Relaxed structures from a DFT study of the etch step (*Si)2GeCl2 + Cl(g) → (*Si)GeCl3 + *Si• (Cl• breaking the Ge-Si back bond, from the Ge side; once the site has reacted with 1 Cl2) on Si0.5Ge0.5(100)-(2×1), with one Cl on each dimer atom

They can include metastable forms and reference structures, such as a clean host or a free molecule. Learned potentials proposed many of the starting structures, and made any amorphous part.

A slab (Cl11Ge28H16Si28, net moment 1 μB), relaxed in r2SCAN+rVV10 with the first 32 atoms held:
83
Lattice="11.0667 0 0 0 11.0667 0 0 0 27.5" pbc="T T F"
H 3.596 0.844 6.008
H 9.13 0.837 6.005
H 4.705 1.918 6.013
H 10.255 1.961 6.027
H 0.814 3.578 6.035
H 6.37 3.603 6.013
H 1.926 4.693 6.019
H 7.489 4.716 6.039
H 9.122 6.337 6.039
H 3.593 6.367 6
H 4.722 7.495 6.027
H 10.248 7.492 6.04
H 0.82 9.111 6.042
H 6.348 9.117 6.04
H 1.931 10.231 6.012
H 7.464 10.232 6.009
Ge 2.767 0 6.954
Ge 8.3 0 6.954
Si 0 2.767 6.954
Ge 5.533 2.767 6.954
Ge 2.767 5.533 6.954
Si 8.3 5.533 6.954
Si 0 8.3 6.954
Si 5.533 8.3 6.954
Si 1.383 1.383 8.337
Ge 6.917 1.383 8.337
Si 4.15 4.15 8.337
Ge 9.683 4.15 8.337
Si 1.383 6.917 8.337
Si 6.917 6.917 8.337
Ge 4.15 9.683 8.337
Ge 9.683 9.683 8.337
Si 2.729 2.794 9.664
Si 0.032 5.516 9.694
Ge 5.565 5.528 9.716
Ge 2.758 8.282 9.737
Si 8.242 8.302 9.686
Si 5.547 11.027 9.706
Ge 0.007 0.04 9.754
Ge 8.315 2.782 9.794
Ge 4.113 1.353 10.973
Ge 9.638 6.898 10.991
Si 1.363 4.127 11.092
Si 6.944 4.211 11.138
Si 1.403 9.696 11.067
Si 9.705 1.41 11.177
Ge 4.215 6.933 11.181
Ge 6.876 9.638 11.179
Ge 5.535 2.737 12.351
Ge 11.027 8.309 12.353
Si 2.782 11.035 12.395
Si 0.024 2.768 12.525
Ge 2.786 5.485 12.495
Si 8.3 5.617 12.5
Ge 8.334 11.059 12.552
Si 5.506 8.297 12.718
Si 1.395 1.283 13.776
Ge 1.397 6.979 13.783
Si 9.718 9.625 13.82
Ge 6.841 1.371 13.895
Ge 4.139 4.01 13.876
Ge 9.667 4.207 13.865
Si 6.852 6.782 14.027
Si 4.073 9.761 13.953
Si 0.38 10.633 14.999
Si 5.011 0.49 15.142
Ge 3.209 2.117 15.102
Ge 7.786 3.256 15.112
Si 5.933 4.872 15.128
Si 11.059 5.676 15.119
Ge 2.118 8.917 15.094
Cl 10.105 7.169 16.167
Ge 7.212 7.866 16.196
Cl 8.107 9.847 16.302
Cl 1.015 4.606 16.504
Cl 5.101 8.211 16.516
Cl 11.017 0.21 16.895
Cl 5.427 0.354 17.139
Cl 5.281 4.915 17.072
Cl 2.806 2.268 17.225
Cl 8.366 2.847 17.153
Cl 2.151 8.446 17.215
Cl 7.684 7 18.105

A slab (Cl11Ge28H16Si28, net moment 1 μB), relaxed in r2SCAN+rVV10 with the first 32 atoms held:
83
Lattice="11.0667 0 0 0 11.0667 0 0 0 27.5" pbc="T T F"
H 3.596 0.844 6.008
H 9.13 0.837 6.005
H 4.705 1.918 6.013
H 10.255 1.961 6.027
H 0.814 3.578 6.035
H 6.37 3.603 6.013
H 1.926 4.693 6.019
H 7.489 4.716 6.039
H 9.122 6.337 6.039
H 3.593 6.367 6
H 4.722 7.495 6.027
H 10.248 7.492 6.04
H 0.82 9.111 6.042
H 6.348 9.117 6.04
H 1.931 10.231 6.012
H 7.464 10.232 6.009
Ge 2.767 0 6.954
Ge 8.3 0 6.954
Si 0 2.767 6.954
Ge 5.533 2.767 6.954
Ge 2.767 5.533 6.954
Si 8.3 5.533 6.954
Si 0 8.3 6.954
Si 5.533 8.3 6.954
Si 1.383 1.383 8.337
Ge 6.917 1.383 8.337
Si 4.15 4.15 8.337
Ge 9.683 4.15 8.337
Si 1.383 6.917 8.337
Si 6.917 6.917 8.337
Ge 4.15 9.683 8.337
Ge 9.683 9.683 8.337
Ge 0.017 0.021 9.745
Si 2.725 2.806 9.664
Si 0.052 5.518 9.696
Ge 5.539 5.534 9.742
Si 8.255 8.291 9.68
Si 5.544 11.044 9.706
Ge 8.312 2.775 9.761
Ge 2.759 8.276 9.753
Ge 4.11 1.379 10.976
Ge 9.656 6.889 10.991
Si 9.711 1.418 11.121
Si 1.384 4.148 11.116
Si 6.943 4.17 11.107
Ge 6.886 9.639 11.146
Si 1.399 9.687 11.089
Ge 4.165 6.921 11.255
Ge 5.479 2.799 12.375
Si 8.364 5.5 12.43
Ge 10.979 8.349 12.391
Si 2.814 11.023 12.38
Ge 8.284 0.082 12.484
Si 0.072 2.708 12.47
Ge 2.671 5.539 12.652
Si 5.586 8.271 12.695
Si 1.49 1.322 13.763
Ge 9.688 4.034 13.845
Si 9.759 9.856 13.782
Ge 6.752 1.367 13.87
Si 7.089 6.799 13.917
Si 4.097 9.714 13.901
Ge 4.214 4.158 13.979
Ge 1.139 6.996 13.985
Si 0.478 10.726 15.046
Si 4.963 0.441 15.146
Ge 3.283 2.196 15.102
Ge 7.736 3.179 15.108
Ge 8.536 8.364 15.145
Ge 2.172 8.912 15.127
Si 6.105 5.045 15.174
Si 10.873 5.487 15.342
Cl 1.324 4.863 16.535
Cl 7.048 9.073 16.501
Cl 10.253 8.241 16.581
Cl 9.252 5.44 16.701
Cl 11.01 0.425 16.864
Cl 8.089 2.425 17.102
Cl 5.636 5.523 17.102
Cl 5.223 0.253 17.163
Cl 2.85 2.358 17.217
Cl 2.711 8.485 17.175
Cl 8.774 6.327 19.245

A slab (Cl11Ge28H16Si28, net moment 1 μB), relaxed in r2SCAN+rVV10 with the first 32 atoms held:
83
Lattice="11.0667 0 0 0 11.0667 0 0 0 27.5" pbc="T T F"
H 3.596 0.844 6.008
H 9.13 0.837 6.005
H 4.705 1.918 6.013
H 10.255 1.961 6.027
H 0.814 3.578 6.035
H 6.37 3.603 6.013
H 1.926 4.693 6.019
H 7.489 4.716 6.039
H 9.122 6.337 6.039
H 3.593 6.367 6
H 4.722 7.495 6.027
H 10.248 7.492 6.04
H 0.82 9.111 6.042
H 6.348 9.117 6.04
H 1.931 10.231 6.012
H 7.464 10.232 6.009
Ge 2.767 0 6.954
Ge 8.3 0 6.954
Si 0 2.767 6.954
Ge 5.533 2.767 6.954
Ge 2.767 5.533 6.954
Si 8.3 5.533 6.954
Si 0 8.3 6.954
Si 5.533 8.3 6.954
Si 1.383 1.383 8.337
Ge 6.917 1.383 8.337
Si 4.15 4.15 8.337
Ge 9.683 4.15 8.337
Si 1.383 6.917 8.337
Si 6.917 6.917 8.337
Ge 4.15 9.683 8.337
Ge 9.683 9.683 8.337
Ge 0.017 0.021 9.745
Si 2.725 2.806 9.664
Si 0.052 5.518 9.696
Ge 5.538 5.535 9.742
Si 8.255 8.29 9.68
Si 5.545 11.044 9.706
Ge 8.313 2.775 9.761
Ge 2.758 8.277 9.754
Ge 4.11 1.378 10.976
Ge 9.657 6.889 10.992
Si 9.713 1.418 11.119
Si 1.385 4.148 11.115
Si 6.943 4.171 11.106
Ge 6.886 9.638 11.146
Si 1.398 9.687 11.091
Ge 4.164 6.921 11.255
Ge 5.48 2.8 12.374
Si 8.363 5.5 12.429
Ge 10.979 8.349 12.395
Si 2.815 11.023 12.381
Ge 8.285 0.082 12.483
Si 0.072 2.709 12.47
Ge 2.671 5.539 12.652
Si 5.587 8.27 12.695
Si 1.491 1.324 13.764
Ge 9.69 4.036 13.843
Si 9.758 9.86 13.786
Ge 6.755 1.37 13.869
Si 7.091 6.799 13.918
Si 4.099 9.714 13.901
Ge 4.217 4.158 13.977
Ge 1.14 6.994 13.987
Si 0.481 10.727 15.047
Si 4.967 0.441 15.144
Ge 3.286 2.198 15.102
Ge 7.741 3.181 15.108
Ge 8.535 8.365 15.147
Ge 2.174 8.911 15.128
Si 6.107 5.045 15.174
Si 10.867 5.492 15.345
Cl 1.311 4.861 16.542
Cl 7.052 9.057 16.516
Cl 10.264 8.241 16.572
Cl 9.239 5.452 16.7
Cl 11.021 0.423 16.869
Cl 8.1 2.42 17.098
Cl 5.631 5.52 17.101
Cl 5.23 0.251 17.16
Cl 2.861 2.365 17.217
Cl 2.706 8.482 17.177
Cl 8.715 6.395 19.23

A slab (Cl11Ge28H16Si28, net moment 1 μB), relaxed in r2SCAN+rVV10 with the first 32 atoms held:
83
Lattice="11.0667 0 0 0 11.0667 0 0 0 27.5" pbc="T T F"
H 3.596 0.844 6.008
H 9.13 0.837 6.006
H 4.704 1.918 6.013
H 10.255 1.961 6.027
H 0.814 3.578 6.035
H 6.37 3.603 6.013
H 1.926 4.693 6.019
H 7.489 4.716 6.039
H 9.122 6.337 6.039
H 3.593 6.368 6
H 4.722 7.494 6.027
H 10.248 7.492 6.04
H 0.82 9.111 6.042
H 6.348 9.117 6.04
H 1.931 10.231 6.012
H 7.464 10.232 6.009
Ge 2.767 0 6.954
Ge 8.3 0 6.954
Si 0 2.767 6.954
Ge 5.533 2.767 6.954
Ge 2.767 5.533 6.954
Si 8.3 5.533 6.954
Si 0 8.3 6.954
Si 5.533 8.3 6.954
Si 1.383 1.383 8.337
Ge 6.917 1.383 8.337
Si 4.15 4.15 8.337
Ge 9.683 4.15 8.337
Si 1.383 6.917 8.337
Si 6.917 6.917 8.337
Ge 4.15 9.683 8.337
Ge 9.683 9.683 8.337
Si 2.736 2.8 9.663
Si 0.046 5.527 9.696
Ge 5.54 5.529 9.715
Ge 2.712 8.301 9.75
Si 8.258 8.316 9.684
Si 5.567 11.044 9.705
Ge 0.005 0.016 9.756
Ge 8.333 2.737 9.777
Ge 4.139 1.376 10.97
Ge 9.658 6.919 10.992
Si 1.368 4.129 11.092
Si 6.946 4.16 11.062
Si 1.349 9.693 11.142
Si 9.71 1.357 11.188
Ge 4.156 6.94 11.167
Ge 6.935 9.69 11.177
Ge 5.562 2.755 12.371
Si 8.295 5.556 12.36
Si 2.803 11.06 12.369
Si 0.051 2.711 12.479
Ge 2.731 5.508 12.544
Ge 10.965 8.305 12.505
Si 5.539 8.313 12.577
Ge 8.349 0.029 12.696
Ge 9.652 4.125 13.73
Si 1.523 1.369 13.784
Si 6.941 6.862 13.751
Si 4.143 9.762 13.828
Ge 4.239 4.138 13.866
Ge 1.317 6.95 13.926
Ge 6.836 1.444 14.02
Si 9.834 9.763 14.077
Si 6.017 5.165 15.049
Si 4.973 0.455 15.143
Ge 3.342 2.255 15.095
Ge 7.743 3.436 15.124
Si 10.905 5.535 15.122
Ge 2.312 8.852 15.084
Si 0.691 10.707 15.09
Cl 9.343 6.48 16.075
Ge 8.764 9.408 16.236
Cl 6.797 8.501 16.346
Cl 0.85 4.519 16.555
Cl 8.371 0.416 16.664
Cl 0.633 0.329 17.019
Cl 5.425 5.592 16.961
Cl 5.093 0.032 17.136
Cl 2.772 8.296 17.121
Cl 3.196 2.683 17.215
Cl 8.27 3.407 17.228
Cl 9.757 8.857 18.06

A slab (Cl11Ge28H16Si28, net moment 1 μB), relaxed in r2SCAN+rVV10 with the first 32 atoms held:
83
Lattice="11.0667 0 0 0 11.0667 0 0 0 27.5" pbc="T T F"
H 3.596 0.844 6.008
H 9.13 0.837 6.005
H 4.705 1.918 6.013
H 10.255 1.961 6.027
H 0.814 3.578 6.035
H 6.37 3.603 6.013
H 1.926 4.693 6.019
H 7.489 4.716 6.039
H 9.122 6.337 6.039
H 3.593 6.367 6
H 4.722 7.495 6.027
H 10.248 7.492 6.04
H 0.82 9.111 6.042
H 6.348 9.117 6.04
H 1.931 10.231 6.012
H 7.464 10.232 6.009
Ge 2.767 0 6.954
Ge 8.3 0 6.954
Si 0 2.767 6.954
Ge 5.533 2.767 6.954
Ge 2.767 5.533 6.954
Si 8.3 5.533 6.954
Si 0 8.3 6.954
Si 5.533 8.3 6.954
Si 1.383 1.383 8.337
Ge 6.917 1.383 8.337
Si 4.15 4.15 8.337
Ge 9.683 4.15 8.337
Si 1.383 6.917 8.337
Si 6.917 6.917 8.337
Ge 4.15 9.683 8.337
Ge 9.683 9.683 8.337
Si 2.728 2.799 9.672
Si 0.051 5.506 9.702
Ge 5.554 5.517 9.708
Ge 2.727 8.29 9.72
Si 8.257 8.302 9.678
Si 5.547 11.047 9.713
Ge 0.005 0.037 9.754
Ge 8.323 2.775 9.801
Ge 4.12 1.383 10.999
Ge 9.668 6.906 10.98
Si 1.363 4.107 11.13
Si 6.953 4.217 11.132
Ge 4.119 6.879 11.127
Si 1.389 9.696 11.079
Si 9.723 1.403 11.192
Ge 6.901 9.653 11.155
Ge 5.548 2.776 12.388
Ge 11.039 8.298 12.392
Si 2.759 11.059 12.391
Si 8.316 5.638 12.461
Si 5.446 8.263 12.518
Si 0.039 2.739 12.576
Ge 2.754 5.457 12.58
Ge 8.367 11.059 12.581
Si 6.789 6.86 13.836
Si 4.103 9.726 13.805
Si 1.454 1.29 13.882
Ge 6.88 1.402 13.901
Ge 9.655 4.212 13.859
Ge 1.343 6.958 13.884
Si 9.826 9.687 13.856
Ge 4.2 4.042 13.984
Si 5.109 0.346 15.07
Ge 7.768 3.315 15.144
Si 6.012 5.053 15.146
Ge 2.261 8.867 15.094
Si 0.496 10.592 15.1
Ge 3.363 2.058 15.159
Si 11.022 5.597 15.225
Cl 7.381 8.303 15.229
Cl 1.113 4.412 16.417
Cl 9.887 6.768 16.486
Cl 11.049 0.02 17.023
Cl 5.657 10.854 16.96
Cl 5.617 5.638 17.062
Cl 2.757 8.326 17.131
Cl 8.351 2.895 17.179
Cl 3.134 2.228 17.312
Cl 8.232 8.933 18.776
Ge 9.71 7.488 19.537
Cl 8.404 5.765 19.865

A slab (Cl11Ge28H16Si28, net moment 1 μB), relaxed in r2SCAN+rVV10 with the first 32 atoms held:
83
Lattice="11.0667 0 0 0 11.0667 0 0 0 27.5" pbc="T T F"
H 3.596 0.844 6.008
H 9.13 0.837 6.005
H 4.705 1.918 6.013
H 10.255 1.961 6.027
H 0.814 3.578 6.035
H 6.37 3.603 6.013
H 1.926 4.693 6.019
H 7.489 4.716 6.039
H 9.122 6.337 6.039
H 3.593 6.367 6
H 4.722 7.495 6.027
H 10.248 7.492 6.04
H 0.82 9.111 6.042
H 6.348 9.117 6.04
H 1.931 10.231 6.012
H 7.464 10.232 6.009
Ge 2.767 0 6.954
Ge 8.3 0 6.954
Si 0 2.767 6.954
Ge 5.533 2.767 6.954
Ge 2.767 5.533 6.954
Si 8.3 5.533 6.954
Si 0 8.3 6.954
Si 5.533 8.3 6.954
Si 1.383 1.383 8.337
Ge 6.917 1.383 8.337
Si 4.15 4.15 8.337
Ge 9.683 4.15 8.337
Si 1.383 6.917 8.337
Si 6.917 6.917 8.337
Ge 4.15 9.683 8.337
Ge 9.683 9.683 8.337
Ge 0.026 0.022 9.748
Si 2.734 2.799 9.671
Si 0.052 5.516 9.701
Ge 5.536 5.539 9.72
Si 8.253 8.299 9.676
Si 5.548 11.039 9.713
Ge 8.32 2.77 9.76
Ge 2.727 8.288 9.757
Ge 4.109 1.36 10.997
Ge 9.641 6.89 10.981
Si 9.755 1.44 11.12
Si 1.4 4.146 11.119
Si 6.937 4.179 11.074
Si 1.362 9.68 11.136
Ge 4.165 6.929 11.209
Ge 6.894 9.637 11.159
Ge 5.516 2.794 12.362
Si 8.288 5.554 12.401
Ge 10.946 8.295 12.446
Si 2.798 11.018 12.421
Ge 8.366 0.063 12.454
Si 0.083 2.75 12.51
Ge 2.741 5.519 12.624
Si 5.53 8.269 12.67
Si 1.5 1.336 13.82
Ge 6.87 1.392 13.815
Ge 9.695 4.183 13.776
Si 9.763 9.839 13.846
Si 6.908 6.76 13.862
Ge 1.27 6.993 13.948
Si 4.117 9.719 13.94
Ge 4.215 4.086 13.993
Si 5.133 0.424 15.096
Ge 3.365 2.102 15.145
Ge 7.862 3.224 15.05
Si 6.131 4.947 15.114
Si 0.495 10.71 15.058
Si 10.946 5.567 15.238
Ge 2.172 8.919 15.153
Cl 8.392 9.208 15.274
Cl 5.427 8.107 16.285
Cl 1.109 4.395 16.369
Cl 9.681 6.492 16.561
Cl 10.978 0.164 16.947
Cl 5.782 0.216 17.031
Cl 8.497 2.788 17.073
Cl 5.716 5.002 17.194
Cl 3.025 2.187 17.29
Cl 2.264 8.435 17.257
Ge 6.508 7.409 18.165
Cl 4.86 7.515 19.585

A slab (Cl11Ge28H16Si28, net moment 1 μB), relaxed in r2SCAN+rVV10 with the first 32 atoms held:
83
Lattice="11.0667 0 0 0 11.0667 0 0 0 27.5" pbc="T T F"
H 3.596 0.844 6.008
H 9.13 0.837 6.005
H 4.705 1.918 6.013
H 10.255 1.961 6.027
H 0.814 3.578 6.035
H 6.37 3.603 6.013
H 1.926 4.693 6.019
H 7.489 4.716 6.039
H 9.122 6.337 6.039
H 3.593 6.367 6
H 4.722 7.495 6.027
H 10.248 7.492 6.04
H 0.82 9.111 6.042
H 6.348 9.117 6.04
H 1.931 10.231 6.012
H 7.464 10.232 6.009
Ge 2.767 0 6.954
Ge 8.3 0 6.954
Si 0 2.767 6.954
Ge 5.533 2.767 6.954
Ge 2.767 5.533 6.954
Si 8.3 5.533 6.954
Si 0 8.3 6.954
Si 5.533 8.3 6.954
Si 1.383 1.383 8.337
Ge 6.917 1.383 8.337
Si 4.15 4.15 8.337
Ge 9.683 4.15 8.337
Si 1.383 6.917 8.337
Si 6.917 6.917 8.337
Ge 4.15 9.683 8.337
Ge 9.683 9.683 8.337
Si 2.736 2.8 9.663
Si 0.046 5.528 9.696
Ge 5.54 5.528 9.715
Si 8.259 8.316 9.684
Si 5.567 11.044 9.705
Ge 0.005 0.016 9.756
Ge 8.333 2.737 9.778
Ge 2.712 8.301 9.75
Ge 4.139 1.376 10.97
Ge 9.657 6.918 10.993
Si 1.369 4.129 11.093
Si 6.946 4.16 11.062
Si 1.349 9.693 11.142
Si 9.71 1.357 11.189
Ge 4.156 6.939 11.167
Ge 6.935 9.69 11.177
Ge 5.563 2.755 12.371
Si 8.295 5.555 12.36
Si 2.804 11.059 12.369
Si 0.051 2.711 12.48
Ge 2.731 5.508 12.544
Ge 10.965 8.303 12.506
Si 5.539 8.313 12.577
Ge 8.349 0.029 12.696
Ge 9.652 4.125 13.73
Si 1.523 1.369 13.784
Si 6.942 6.863 13.752
Si 4.143 9.762 13.829
Ge 4.24 4.139 13.865
Ge 1.318 6.95 13.927
Ge 6.837 1.444 14.021
Si 9.834 9.763 14.078
Si 4.974 0.455 15.143
Ge 3.343 2.255 15.095
Ge 7.743 3.437 15.124
Si 6.017 5.166 15.05
Si 10.907 5.535 15.123
Ge 2.313 8.852 15.085
Si 0.691 10.707 15.091
Cl 9.344 6.48 16.075
Ge 8.766 9.405 16.24
Cl 6.803 8.492 16.352
Cl 0.848 4.519 16.557
Cl 8.372 0.415 16.664
Cl 0.636 0.331 17.019
Cl 5.42 5.589 16.961
Cl 5.094 0.033 17.137
Cl 2.773 8.296 17.122
Cl 3.197 2.683 17.215
Cl 8.27 3.407 17.229
Cl 9.765 8.854 18.06
